Relaxed structures from a DFT study of these cases:
- a 2-atom Ir cluster on α-cristobalite SiO2(101) with 4.9 Si-CH3 per nm²
- a single Ir adatom on α-cristobalite SiO2(101) with 4.9 Si-CH3 per nm²
- a 3-atom Ir cluster on α-cristobalite SiO2(101) with 4.9 Si-CH3 per nm²
- a 4-atom Ir cluster on α-cristobalite SiO2(101) with 4.9 Si-CH3 per nm²
- a 5-atom Ir cluster on α-cristobalite SiO2(101) with 4.9 Si-CH3 per nm²
- a 6-atom Ir cluster on α-cristobalite SiO2(101) with 4.9 Si-CH3 per nm²

They can include metastable forms and reference structures, such as a clean host or a free molecule. Learned potentials proposed many of the starting structures, and made any amorphous part.

A slab (C8H32Ir5O56Si32, net moment 1 μB), relaxed in r2SCAN+rVV10 with the first 40 atoms held:
133
Lattice="12.8567 0 0 -2.0524 12.6918 0 0 0 27.8" pbc="T T F"
H 7.08 2.814 2
H 3.353 5.987 2
H -0.375 9.16 2
H 8.755 12.333 2
H 1.73 0.184 2.474
H 10.859 3.357 2.474
H 7.132 6.53 2.474
H 3.405 9.703 2.474
O 5.86 1.102 3.332
O 2.133 4.275 3.332
O 11.262 7.448 3.332
O 7.535 10.621 3.332
Si 6.589 2.542 3.355
Si 2.862 5.715 3.355
Si -0.866 8.888 3.355
Si 8.264 12.061 3.355
Si 2.254 0.294 3.843
O 9.266 0.518 3.774
Si 11.383 3.467 3.843
O 5.539 3.691 3.774
Si 7.656 6.64 3.843
O 1.812 6.864 3.774
Si 3.929 9.813 3.843
O 10.942 10.037 3.774
O 0 2.816 3.898
O 9.129 5.989 3.898
O 5.402 9.162 3.898
O 1.675 12.335 3.898
Si 5.232 0.017 4.345
O 2.383 1.84 4.29
Si 1.505 3.19 4.345
O 11.512 5.013 4.29
Si 10.634 6.363 4.345
O 7.785 8.186 4.29
Si 6.907 9.536 4.345
O 4.058 11.359 4.29
O 7.806 2.577 4.414
O 4.078 5.75 4.414
O 0.351 8.923 4.414
O 9.48 12.096 4.414
Si 9.103 1.718 4.839
Si 5.378 4.896 4.841
Si 1.648 8.066 4.842
Si 10.777 11.238 4.844
O 10.407 2.674 4.868
O 6.684 5.846 4.865
O 2.953 9.019 4.865
O -0.774 12.191 4.866
O 5.275 0.629 5.842
O 1.538 3.8 5.847
O 10.683 6.971 5.845
O 6.941 10.167 5.837
O 8.882 1.108 6.312
O 5.185 4.307 6.327
O 1.435 7.458 6.318
O 10.561 10.639 6.324
Si 4.727 0.34 7.332
O 0.222 2.093 7.34
Si 0.982 3.517 7.336
Si 10.146 6.712 7.342
O 5.672 8.435 7.316
Si 6.403 9.874 7.333
O 1.918 11.608 7.346
O 9.38 5.286 7.371
O 3.677 1.5 7.742
O 10.984 0.564 7.834
Si 9.525 1.249 7.783
Si 5.798 4.462 7.812
O -0.045 4.681 7.775
O 3.553 6.933 7.818
Si 2.088 7.607 7.787
O 9.111 7.873 7.757
O -0.194 10.097 7.835
Si -1.655 10.782 7.799
O 5.367 11.028 7.789
O 7.264 3.776 7.886
O 9.691 2.81 8.195
O 2.23 9.159 8.22
O -1.497 12.335 8.232
Si 12.476 0.968 8.342
Si 8.775 4.139 8.329
O 5.954 6.003 8.27
Si 5.036 7.35 8.35
Si 1.302 10.485 8.344
O 5.924 0.375 8.419
O 2.181 3.524 8.429
O 11.346 6.726 8.429
O 7.617 9.904 8.407
O 8.542 0.528 8.834
Si 3.52 2.699 8.821
O 4.803 3.679 8.807
O 1.115 6.852 8.829
O 10.229 10.037 8.848
Si -0.183 5.886 8.862
Si 8.931 9.06 8.854
Si 5.198 12.233 8.872
C 12.408 1.562 10.087
C 8.808 4.66 10.123
C 4.95 8.021 10.055
H 4.129 8.74 10.112
C 1.236 11.062 10.095
H 11.593 2.281 10.198
H 0.396 11.748 10.225
H 0.47 2.057 10.403
H 7.796 5.07 10.389
H 9.539 5.424 10.386
H 5.865 8.529 10.36
H 2.145 11.577 10.408
C 3.408 2.01 10.536
C -0.334 5.269 10.591
H 7.956 7.633 10.624
C 8.742 8.389 10.559
C 5.037 11.658 10.609
H 2.595 1.298 10.692
H 9.102 3.754 10.708
H 11.728 4.535 10.718
H 4.246 10.923 10.75
H 12.214 0.73 10.767
H 4.333 1.478 10.785
H 4.752 7.217 10.774
H 1.079 10.213 10.764
H 0.609 4.803 10.892
H 9.682 7.935 10.881
H 5.976 11.209 10.941
H 3.112 2.809 11.309
H -0.523 6.1 11.275
H 8.501 9.185 11.267
H 4.828 12.52 11.255
Ir 7.382 3.736 11.917
Ir 4.688 3.611 12.025
Ir 3.669 5.679 12.741
Ir 5.998 5.479 12.829
Ir 6.182 2.111 13.093

A slab (C8H32Ir5O56Si32, net moment 1 μB), relaxed in r2SCAN+rVV10 with the first 40 atoms held:
133
Lattice="12.8567 0 0 -2.0524 12.6918 0 0 0 27.8" pbc="T T F"
H 7.08 2.814 2
H 3.353 5.987 2
H -0.375 9.16 2
H 8.755 12.333 2
H 1.73 0.184 2.474
H 10.859 3.357 2.474
H 7.132 6.53 2.474
H 3.405 9.703 2.474
O 5.86 1.102 3.332
O 2.133 4.275 3.332
O 11.262 7.448 3.332
O 7.535 10.621 3.332
Si 6.589 2.542 3.355
Si 2.862 5.715 3.355
Si -0.866 8.888 3.355
Si 8.264 12.061 3.355
Si 2.254 0.294 3.843
O 9.266 0.518 3.774
Si 11.383 3.467 3.843
O 5.539 3.691 3.774
Si 7.656 6.64 3.843
O 1.812 6.864 3.774
Si 3.929 9.813 3.843
O 10.942 10.037 3.774
O 0 2.816 3.898
O 9.129 5.989 3.898
O 5.402 9.162 3.898
O 1.675 12.335 3.898
Si 5.232 0.017 4.345
O 2.383 1.84 4.29
Si 1.505 3.19 4.345
O 11.512 5.013 4.29
Si 10.634 6.363 4.345
O 7.785 8.186 4.29
Si 6.907 9.536 4.345
O 4.058 11.359 4.29
O 7.806 2.577 4.414
O 4.078 5.75 4.414
O 0.351 8.923 4.414
O 9.48 12.096 4.414
Si 9.102 1.72 4.844
Si 5.375 4.893 4.843
Si 1.649 8.065 4.844
Si 10.778 11.238 4.844
O 10.408 2.671 4.867
O 6.681 5.845 4.864
O 2.952 9.02 4.865
O -0.773 12.19 4.866
O 5.264 0.624 5.843
O 1.569 3.856 5.82
O 10.696 6.964 5.843
O 6.924 10.171 5.834
O 8.894 1.132 6.336
O 5.165 4.294 6.323
O 1.438 7.466 6.324
O 10.571 10.647 6.333
O 0.307 2.099 7.227
Si 1.032 3.542 7.307
Si 10.157 6.706 7.34
O 5.601 8.444 7.296
Si 6.388 9.851 7.321
Si 4.763 0.363 7.354
O 9.372 5.296 7.378
O 1.975 11.622 7.431
O 9.16 7.907 7.729
O 11.042 0.642 7.803
Si 9.576 1.301 7.788
O 3.73 1.522 7.786
O 7.272 3.767 7.832
Si 5.81 4.452 7.795
O -0.025 4.666 7.782
O 3.538 6.911 7.844
Si 2.08 7.603 7.799
O -0.169 10.128 7.837
Si -1.621 10.822 7.794
O 5.386 11.021 7.813
O 9.691 2.842 8.241
O 5.97 6.008 8.215
O 2.235 9.152 8.24
O -1.467 12.372 8.21
Si 12.543 1.032 8.28
Si 5.03 7.33 8.332
O 6.018 0.429 8.379
O 2.229 3.553 8.395
Si 8.753 4.17 8.367
O 11.36 6.716 8.42
O 7.602 9.82 8.374
Si 1.321 10.489 8.393
O 4.837 3.711 8.846
O 1.111 6.845 8.839
O 8.619 0.508 8.852
Si 3.549 2.725 8.865
Si -0.183 5.869 8.87
Si 8.939 9.059 8.855
O 10.243 10.072 8.852
Si 5.234 12.237 8.868
C -0.261 1.739 9.982
H 0.528 2.477 10.146
C 8.671 4.715 10.123
C 5.001 7.957 10.069
H 11.64 2.219 10.227
H 7.902 5.48 10.245
H 4.093 8.542 10.228
C 1.221 11.01 10.156
H 5.855 8.597 10.303
H 0.412 11.731 10.299
H 9.615 5.128 10.481
C 8.9 8.334 10.55
H 2.146 11.46 10.52
C 3.364 2.1 10.585
C -0.357 5.27 10.6
H 9.691 7.586 10.648
H 4.491 10.745 10.629
C 4.975 11.726 10.622
H 0.189 0.84 10.662
H 2.572 1.357 10.688
H 11.72 4.518 10.715
H 8.411 3.868 10.764
H 4.989 7.129 10.782
H 7.932 7.877 10.758
H 0.991 10.147 10.786
H 4.298 1.633 10.907
H 0.584 4.834 10.942
Ir 7.316 12.291 10.914
Ir 9.345 10.637 10.968
H 4.312 12.438 11.122
H 3.152 2.918 11.276
H -0.59 6.107 11.263
H 9.078 8.964 11.536
H 5.803 11.524 11.455
Ir 11.691 0.334 11.61
Ir 10.749 11.261 13.037
Ir 8.338 11.504 13.027

A slab (C8H32Ir5O56Si32, net moment 3 μB), relaxed in r2SCAN+rVV10 with the first 40 atoms held:
133
Lattice="12.8567 0 0 -2.0524 12.6918 0 0 0 27.8" pbc="T T F"
H 7.08 2.814 2
H 3.353 5.987 2
H -0.375 9.16 2
H 8.755 12.333 2
H 1.73 0.184 2.474
H 10.859 3.357 2.474
H 7.132 6.53 2.474
H 3.405 9.703 2.474
O 5.86 1.102 3.332
O 2.133 4.275 3.332
O 11.262 7.448 3.332
O 7.535 10.621 3.332
Si 6.589 2.542 3.355
Si 2.862 5.715 3.355
Si -0.866 8.888 3.355
Si 8.264 12.061 3.355
Si 2.254 0.294 3.843
O 9.266 0.518 3.774
Si 11.383 3.467 3.843
O 5.539 3.691 3.774
Si 7.656 6.64 3.843
O 1.812 6.864 3.774
Si 3.929 9.813 3.843
O 10.942 10.037 3.774
O 0 2.816 3.898
O 9.129 5.989 3.898
O 5.402 9.162 3.898
O 1.675 12.335 3.898
Si 5.232 0.017 4.345
O 2.383 1.84 4.29
Si 1.505 3.19 4.345
O 11.512 5.013 4.29
Si 10.634 6.363 4.345
O 7.785 8.186 4.29
Si 6.907 9.536 4.345
O 4.058 11.359 4.29
O 7.806 2.577 4.414
O 4.078 5.75 4.414
O 0.351 8.923 4.414
O 9.48 12.096 4.414
Si 9.105 1.72 4.845
Si 5.375 4.894 4.838
Si 1.648 8.065 4.844
Si 10.783 11.243 4.83
O 10.406 2.676 4.863
O 6.681 5.846 4.864
O 2.953 9.018 4.864
O -0.773 12.195 4.865
O 1.545 3.832 5.831
O 10.7 6.974 5.839
O 5.231 0.591 5.861
O 6.947 10.142 5.853
O 8.91 1.125 6.328
O 5.155 4.298 6.314
O 1.422 7.473 6.324
O 10.609 10.621 6.308
O 0.188 2.19 7.33
Si 0.98 3.593 7.325
Si 10.127 6.733 7.321
O 5.514 8.514 7.319
Si 6.331 9.901 7.326
Si 4.694 0.397 7.375
O 9.322 5.342 7.373
O 1.831 11.696 7.5
O -0.036 4.784 7.73
O 9.118 7.958 7.653
O 5.371 11.122 7.741
Si 9.532 1.314 7.81
O 3.711 1.618 7.759
O 7.242 3.799 7.844
Si 5.789 4.5 7.783
Si 2.039 7.648 7.806
Si -1.642 10.898 7.772
O 10.991 0.633 7.9
O 3.488 6.937 7.875
O -0.239 10.148 8.004
O -1.477 12.449 8.117
O 9.676 2.878 8.199
O 5.958 6.068 8.157
O 2.199 9.205 8.205
Si 4.986 7.36 8.335
O 5.924 0.436 8.428
Si 12.491 1.068 8.372
O 2.179 3.612 8.414
Si 8.733 4.189 8.355
O 11.294 6.771 8.438
O 7.496 9.828 8.466
Si 1.286 10.523 8.486
O 8.535 0.592 8.849
O 4.794 3.811 8.842
Si 8.889 9.084 8.779
O 10.081 10.221 8.761
Si 3.52 2.802 8.858
Si -0.224 5.935 8.862
O 1.046 6.94 8.857
Si 5.197 12.295 8.861
C 12.516 1.629 10.119
C 8.659 4.734 10.116
C 4.978 7.923 10.091
H 7.914 5.524 10.232
H 0.442 2.387 10.274
H 4.148 8.613 10.255
C 1.385 10.972 10.285
H 11.551 2.103 10.36
H 9.723 7.52 10.418
H 5.896 8.44 10.375
H 1.696 12.017 10.383
H 9.613 5.106 10.488
C 9.025 8.359 10.483
C 3.402 2.199 10.588
H 11.726 4.48 10.643
C -0.39 5.275 10.57
C 5.058 11.638 10.572
H 2.6 1.478 10.744
H 8.356 3.895 10.747
H 2.159 10.332 10.718
H 4.247 10.919 10.68
H 4.84 7.071 10.761
H 8.06 7.997 10.843
H 4.346 1.729 10.875
H 0.569 4.867 10.899
H 5.994 11.153 10.86
H 1.426 0.031 10.969
Ir 9.961 10.588 10.958
Ir -0.423 10.69 11.242
H 3.232 3.039 11.265
H -0.663 6.076 11.261
H 4.879 12.456 11.274
H 9.422 8.901 11.434
H 0.096 9.216 11.369
Ir 12.8 0.169 11.535
Ir 9.666 11.249 13.224
Ir -0.867 11.403 13.422

A slab (C8H32Ir5O56Si32, net moment 1 μB), relaxed in PBEsol with the first 40 atoms held:
133
Lattice="12.8567 0 0 -2.0524 12.6918 0 0 0 27.8" pbc="T T F"
H 7.08 2.814 2
H 3.353 5.987 2
H -0.375 9.16 2
H 8.755 12.333 2
H 1.73 0.184 2.474
H 10.859 3.357 2.474
H 7.132 6.53 2.474
H 3.405 9.703 2.474
O 5.86 1.102 3.332
O 2.133 4.275 3.332
O 11.262 7.448 3.332
O 7.535 10.621 3.332
Si 6.589 2.542 3.355
Si 2.862 5.715 3.355
Si -0.866 8.888 3.355
Si 8.264 12.061 3.355
Si 2.254 0.294 3.843
O 9.266 0.518 3.774
Si 11.383 3.467 3.843
O 5.539 3.691 3.774
Si 7.656 6.64 3.843
O 1.812 6.864 3.774
Si 3.929 9.813 3.843
O 10.942 10.037 3.774
O 0 2.816 3.898
O 9.129 5.989 3.898
O 5.402 9.162 3.898
O 1.675 12.335 3.898
Si 5.232 0.017 4.345
O 2.383 1.84 4.29
Si 1.505 3.19 4.345
O 11.512 5.013 4.29
Si 10.634 6.363 4.345
O 7.785 8.186 4.29
Si 6.907 9.536 4.345
O 4.058 11.359 4.29
O 7.806 2.577 4.414
O 4.078 5.75 4.414
O 0.351 8.923 4.414
O 9.48 12.096 4.414
Si 9.107 1.721 4.853
O 10.416 2.674 4.883
Si 5.38 4.892 4.855
O 6.687 5.849 4.881
Si 1.652 8.064 4.856
O 2.959 9.022 4.881
Si 10.781 11.237 4.854
O -0.768 12.194 4.883
O 5.231 0.66 5.836
O 1.559 3.79 5.858
O 10.676 6.966 5.856
O 6.941 10.148 5.859
O 5.18 4.296 6.345
O 1.449 7.47 6.348
O 10.569 10.633 6.34
O 8.904 1.131 6.352
Si 4.723 0.34 7.337
O 0.327 2.078 7.424
Si 1.066 3.517 7.379
O 9.455 5.222 7.401
Si 10.177 6.67 7.37
O 5.699 8.41 7.386
Si 6.448 9.842 7.374
O 1.944 11.589 7.358
O 11.056 0.576 7.829
Si 9.595 1.264 7.812
O 7.315 3.746 7.837
Si 5.845 4.43 7.819
O 0.017 4.674 7.814
Si 2.111 7.606 7.824
O 9.118 7.814 7.819
O -0.156 10.06 7.832
Si -1.619 10.758 7.813
O 3.7 1.471 7.872
O 3.575 6.913 7.852
O 5.399 10.981 7.867
O 5.999 0.374 8.338
O 9.728 2.795 8.323
O 5.998 5.975 8.294
O 2.278 9.158 8.282
O -1.443 12.304 8.276
Si 12.541 0.952 8.405
O 2.288 3.571 8.449
Si 8.791 4.132 8.418
O 11.4 6.736 8.436
Si 5.061 7.307 8.403
O 7.669 9.887 8.444
Si 1.324 10.479 8.377
O 8.645 0.466 8.874
Si 3.585 2.701 8.944
O 4.895 3.655 8.871
Si -0.149 5.876 8.904
O 1.153 6.855 8.892
Si 8.979 9.025 8.903
O 10.284 9.998 8.877
Si 5.238 12.25 8.869
C 8.685 4.792 10.144
H 7.971 5.636 10.071
C 4.985 7.906 10.149
C 1.232 11.083 10.123
C 12.448 1.477 10.171
H 0.353 11.738 10.233
H 11.705 2.28 10.294
H 4.15 8.616 10.26
H 5.912 8.417 10.448
H 2.117 11.666 10.423
H 0.561 1.842 10.545
H 9.654 5.201 10.483
C -0.344 5.261 10.632
C 8.807 8.432 10.642
H 2.817 1.165 10.74
C 3.338 2.141 10.697
H 11.715 4.509 10.72
C 5.027 11.77 10.664
H 12.138 0.626 10.798
H 4.818 7.063 10.84
H 7.94 7.771 10.785
H 1.116 10.238 10.818
H 4.131 11.15 10.817
H 9.71 7.871 10.93
H 5.923 11.188 10.944
Ir 6.927 1.31 11.004
H 0.597 4.801 10.971
H 2.67 2.882 11.181
H -0.577 6.093 11.315
H 8.71 9.287 11.329
Ir 7.871 3.483 11.474
H 5.043 12.458 11.724
Ir 4.955 2.135 11.951
H 9.263 3.4 12.197
Ir 6.032 4.123 12.725
H 3.897 1.715 13.279
Ir 4.481 3.147 14.151

A slab (C8H32Ir5O56Si32, net moment 1 μB), relaxed in rev-vdW-DF2 with the first 40 atoms held:
133
Lattice="12.8567 0 0 -2.0524 12.6918 0 0 0 27.8" pbc="T T F"
H 7.08 2.814 2
H 3.353 5.987 2
H -0.375 9.16 2
H 8.755 12.333 2
H 1.73 0.184 2.474
H 10.859 3.357 2.474
H 7.132 6.53 2.474
H 3.405 9.703 2.474
O 5.86 1.102 3.332
O 2.133 4.275 3.332
O 11.262 7.448 3.332
O 7.535 10.621 3.332
Si 6.589 2.542 3.355
Si 2.862 5.715 3.355
Si -0.866 8.888 3.355
Si 8.264 12.061 3.355
Si 2.254 0.294 3.843
O 9.266 0.518 3.774
Si 11.383 3.467 3.843
O 5.539 3.691 3.774
Si 7.656 6.64 3.843
O 1.812 6.864 3.774
Si 3.929 9.813 3.843
O 10.942 10.037 3.774
O 0 2.816 3.898
O 9.129 5.989 3.898
O 5.402 9.162 3.898
O 1.675 12.335 3.898
Si 5.232 0.017 4.345
O 2.383 1.84 4.29
Si 1.505 3.19 4.345
O 11.512 5.013 4.29
Si 10.634 6.363 4.345
O 7.785 8.186 4.29
Si 6.907 9.536 4.345
O 4.058 11.359 4.29
O 7.806 2.577 4.414
O 4.078 5.75 4.414
O 0.351 8.923 4.414
O 9.48 12.096 4.414
Si 9.104 1.715 4.857
O 10.415 2.674 4.893
Si 5.38 4.892 4.86
O 6.691 5.848 4.89
Si 1.649 8.062 4.859
O 2.96 9.02 4.892
Si 10.778 11.234 4.861
O -0.767 12.193 4.892
O 5.272 0.632 5.856
O 1.54 3.801 5.861
O 10.684 6.982 5.856
O 6.942 10.163 5.852
O 8.872 1.102 6.34
O 1.419 7.441 6.337
O 10.549 10.623 6.346
O 5.182 4.288 6.351
Si 4.717 0.344 7.355
O 0.22 2.08 7.368
Si 0.973 3.518 7.357
O 9.374 5.267 7.366
Si 10.133 6.709 7.357
O 5.66 8.429 7.361
Si 6.395 9.877 7.356
O 1.914 11.598 7.376
Si 9.532 1.234 7.816
O 3.646 1.503 7.76
Si 5.808 4.439 7.844
O -0.074 4.683 7.788
O 3.554 6.88 7.831
Si 2.091 7.583 7.811
O 9.078 7.865 7.781
O -0.186 10.048 7.848
Si -1.646 10.76 7.824
O 5.343 11.039 7.794
O 10.991 0.521 7.852
O 7.273 3.728 7.926
O 9.728 2.8 8.243
O 2.266 9.142 8.245
O 5.987 5.987 8.308
O -1.464 12.319 8.266
Si 12.482 0.946 8.382
Si 8.788 4.127 8.363
Si 5.032 7.323 8.392
O 7.605 9.924 8.45
Si 1.308 10.461 8.379
O 5.912 0.397 8.462
O 2.163 3.544 8.476
O 11.323 6.732 8.472
O 8.546 0.524 8.886
Si 3.502 2.696 8.866
O 4.799 3.671 8.851
Si -0.2 5.878 8.903
O 1.11 6.848 8.875
Si 8.916 9.055 8.898
O 10.233 10.024 8.892
Si 5.186 12.231 8.91
C 12.387 1.517 10.143
C 4.9 7.955 10.12
C 8.838 4.698 10.153
H 4.105 8.714 10.164
C 1.216 11.002 10.15
H 11.582 2.259 10.251
H 0.38 11.703 10.284
H 7.85 5.212 10.367
H 9.636 5.417 10.389
H 0.461 1.98 10.497
H 5.83 8.412 10.482
H 2.136 11.491 10.499
C 3.382 1.966 10.575
C -0.336 5.254 10.64
C 8.731 8.402 10.62
C 5.028 11.628 10.647
H 2.562 1.235 10.677
H 7.936 7.647 10.704
H 12.151 0.666 10.799
H 4.307 1.407 10.802
H 9.073 3.813 10.817
H 11.736 4.498 10.771
H 4.633 7.133 10.807
H 1.028 10.127 10.793
H 4.233 10.882 10.776
H 0.625 4.807 10.939
H 9.677 7.946 10.949
H 5.976 11.175 10.974
H -0.543 6.089 11.328
H 8.496 9.22 11.318
H 4.81 12.492 11.304
H 3.022 2.681 11.442
Ir 7.292 3.921 11.849
Ir 4.556 3.513 12.08
Ir 6.228 2.092 12.937
Ir 5.878 5.427 12.901
Ir 3.539 5.493 12.988

A slab (C8H32Ir5O56Si32, net moment 1 μB), relaxed in PBEsol with the first 40 atoms held:
133
Lattice="12.8567 0 0 -2.0524 12.6918 0 0 0 27.8" pbc="T T F"
H 7.08 2.814 2
H 3.353 5.987 2
H -0.375 9.16 2
H 8.755 12.333 2
H 1.73 0.184 2.474
H 10.859 3.357 2.474
H 7.132 6.53 2.474
H 3.405 9.703 2.474
O 5.86 1.102 3.332
O 2.133 4.275 3.332
O 11.262 7.448 3.332
O 7.535 10.621 3.332
Si 6.589 2.542 3.355
Si 2.862 5.715 3.355
Si -0.866 8.888 3.355
Si 8.264 12.061 3.355
Si 2.254 0.294 3.843
O 9.266 0.518 3.774
Si 11.383 3.467 3.843
O 5.539 3.691 3.774
Si 7.656 6.64 3.843
O 1.812 6.864 3.774
Si 3.929 9.813 3.843
O 10.942 10.037 3.774
O 0 2.816 3.898
O 9.129 5.989 3.898
O 5.402 9.162 3.898
O 1.675 12.335 3.898
Si 5.232 0.017 4.345
O 2.383 1.84 4.29
Si 1.505 3.19 4.345
O 11.512 5.013 4.29
Si 10.634 6.363 4.345
O 7.785 8.186 4.29
Si 6.907 9.536 4.345
O 4.058 11.359 4.29
O 7.806 2.577 4.414
O 4.078 5.75 4.414
O 0.351 8.923 4.414
O 9.48 12.096 4.414
Si 9.103 1.716 4.86
O 10.412 2.672 4.885
Si 5.376 4.892 4.858
O 6.688 5.845 4.881
Si 1.651 8.063 4.854
O 2.958 9.021 4.882
Si 10.784 11.24 4.858
O -0.764 12.191 4.881
O 1.569 3.868 5.823
O 6.92 10.176 5.84
O 5.259 0.625 5.85
O 10.694 6.952 5.859
O 1.43 7.468 6.343
O 8.888 1.119 6.361
O 5.162 4.307 6.354
O 10.599 10.669 6.369
O 0.401 2.06 7.253
Si 1.067 3.531 7.329
O 5.635 8.385 7.278
Si 6.375 9.818 7.321
Si 4.805 0.364 7.383
O 9.428 5.234 7.417
Si 10.187 6.663 7.369
O 2.034 11.61 7.493
O 11.112 0.638 7.744
Si 9.625 1.242 7.802
O 3.761 1.505 7.847
O 7.285 3.758 7.843
Si 5.819 4.446 7.832
O -0.019 4.634 7.824
O 3.547 6.887 7.845
Si 2.087 7.59 7.82
O 9.166 7.857 7.778
Si -1.597 10.867 7.839
O 5.329 10.944 7.842
O -0.153 10.144 7.922
O 9.656 2.767 8.339
O 5.983 5.995 8.299
O 2.25 9.134 8.289
O -1.424 12.397 8.308
O 6.11 0.465 8.359
Si 12.571 1.068 8.364
O 2.287 3.597 8.399
Si 8.761 4.134 8.42
Si 5.032 7.32 8.36
O 7.601 9.818 8.377
O 11.389 6.71 8.456
Si 1.357 10.489 8.464
O 8.768 0.31 8.877
Si 3.564 2.724 8.915
O 4.88 3.686 8.91
Si -0.159 5.841 8.915
O 1.14 6.82 8.879
Si 8.937 9.046 8.857
O 10.222 10.101 8.881
Si 5.245 12.181 8.895
H 11.478 2.489 9.915
C 12.392 1.863 9.995
C 4.975 8.011 10.072
H 4.138 8.725 10.144
C 8.677 4.721 10.166
C 1.322 11.001 10.235
H 0.371 2.51 10.319
H 7.931 5.526 10.253
H 5.896 8.551 10.34
H 0.658 11.869 10.374
H 9.645 5.108 10.519
C 3.299 2.129 10.638
C 8.855 8.445 10.602
H 2.326 11.263 10.606
H 2.402 1.494 10.72
C -0.332 5.294 10.667
C 5.264 11.852 10.69
H 8.376 3.898 10.832
H 11.713 4.571 10.823
H 4.807 7.212 10.81
H 9.664 7.724 10.796
H 7.881 7.968 10.792
H 0.927 10.178 10.852
Ir 9.359 10.774 10.894
Ir 7.269 12.25 10.944
H 4.167 1.545 10.982
H 0.605 4.824 11.004
H 4.978 10.855 11.055
H 3.175 2.983 11.323
H -0.514 6.173 11.307
H 4.689 12.613 11.256
Ir 11.967 0.423 11.378
H 8.921 9.156 11.559
H 0.77 0.018 11.903
H 6.876 11.96 12.556
Ir 11.016 11.296 12.725
Ir 8.634 11.762 12.998

A slab (C8H32Ir5O56Si32, net moment 3 μB), relaxed in rev-vdW-DF2 with the first 40 atoms held:
133
Lattice="12.8567 0 0 -2.0524 12.6918 0 0 0 27.8" pbc="T T F"
H 7.08 2.814 2
H 3.353 5.987 2
H -0.375 9.16 2
H 8.755 12.333 2
H 1.73 0.184 2.474
H 10.859 3.357 2.474
H 7.132 6.53 2.474
H 3.405 9.703 2.474
O 5.86 1.102 3.332
O 2.133 4.275 3.332
O 11.262 7.448 3.332
O 7.535 10.621 3.332
Si 6.589 2.542 3.355
Si 2.862 5.715 3.355
Si -0.866 8.888 3.355
Si 8.264 12.061 3.355
Si 2.254 0.294 3.843
O 9.266 0.518 3.774
Si 11.383 3.467 3.843
O 5.539 3.691 3.774
Si 7.656 6.64 3.843
O 1.812 6.864 3.774
Si 3.929 9.813 3.843
O 10.942 10.037 3.774
O 0 2.816 3.898
O 9.129 5.989 3.898
O 5.402 9.162 3.898
O 1.675 12.335 3.898
Si 5.232 0.017 4.345
O 2.383 1.84 4.29
Si 1.505 3.19 4.345
O 11.512 5.013 4.29
Si 10.634 6.363 4.345
O 7.785 8.186 4.29
Si 6.907 9.536 4.345
O 4.058 11.359 4.29
O 7.806 2.577 4.414
O 4.078 5.75 4.414
O 0.351 8.923 4.414
O 9.48 12.096 4.414
Si 9.104 1.716 4.861
O 10.416 2.672 4.894
Si 5.375 4.889 4.861
O 6.689 5.846 4.891
Si 1.649 8.061 4.862
O 2.96 9.021 4.892
Si 10.779 11.234 4.863
O -0.765 12.191 4.892
O 1.568 3.861 5.833
O 6.927 10.174 5.847
O 5.266 0.626 5.857
O 10.698 6.967 5.855
O 5.152 4.278 6.345
O 1.425 7.45 6.346
O 8.886 1.113 6.357
O 10.561 10.639 6.361
O 0.302 2.093 7.256
Si 1.023 3.55 7.33
O 5.599 8.432 7.32
Si 6.376 9.854 7.34
Si 4.752 0.366 7.375
O 9.372 5.284 7.41
Si 10.15 6.708 7.36
O 1.965 11.614 7.456
O 9.129 7.911 7.736
O 11.051 0.592 7.829
Si 9.585 1.276 7.815
O 3.703 1.527 7.802
O 7.28 3.72 7.845
Si 5.818 4.431 7.821
O -0.052 4.674 7.803
Si 2.086 7.585 7.826
Si -1.618 10.808 7.83
O 5.351 11.022 7.825
O 3.543 6.865 7.857
O -0.169 10.084 7.871
O 6.006 5.993 8.246
Si 12.55 1.02 8.325
O 9.724 2.823 8.278
O 2.27 9.14 8.268
O -1.434 12.363 8.259
O 6.001 0.448 8.427
O 2.216 3.575 8.44
Si 8.759 4.145 8.406
Si 5.035 7.307 8.366
O 7.581 9.845 8.424
Si 1.327 10.47 8.434
O 11.347 6.744 8.463
O 8.627 0.487 8.896
Si 3.537 2.724 8.907
O 4.843 3.705 8.896
Si -0.196 5.874 8.913
O 1.115 6.843 8.891
Si 8.921 9.052 8.888
O 10.23 10.074 8.904
Si 5.218 12.232 8.908
C -0.275 1.728 10.038
C 4.98 7.911 10.12
H 0.527 2.464 10.2
C 8.645 4.667 10.178
C 1.219 10.973 10.21
H 11.621 2.22 10.268
H 7.874 5.441 10.298
H 4.084 8.533 10.266
H 5.859 8.513 10.394
H 0.424 11.72 10.355
C 3.356 2.092 10.635
H 9.592 5.061 10.569
C 8.877 8.317 10.587
H 2.158 11.39 10.596
H 0.173 0.806 10.713
H 2.57 1.332 10.737
C -0.373 5.273 10.654
H 9.681 7.572 10.684
H 4.483 10.712 10.677
C 4.975 11.699 10.67
H 8.36 3.801 10.795
H 11.693 4.52 10.771
H 4.912 7.058 10.813
H 7.905 7.843 10.783
H 0.953 10.099 10.825
H 4.306 1.639 10.959
H 0.574 4.83 10.996
Ir 7.304 12.288 11.021
Ir 9.325 10.636 11.058
H 4.317 12.413 11.19
H 3.128 2.916 11.329
H -0.602 6.122 11.318
H 5.817 11.446 11.496
H 9.037 8.943 11.591
Ir 11.697 0.326 11.719
Ir 10.779 11.14 13.074
Ir 8.344 11.484 13.144
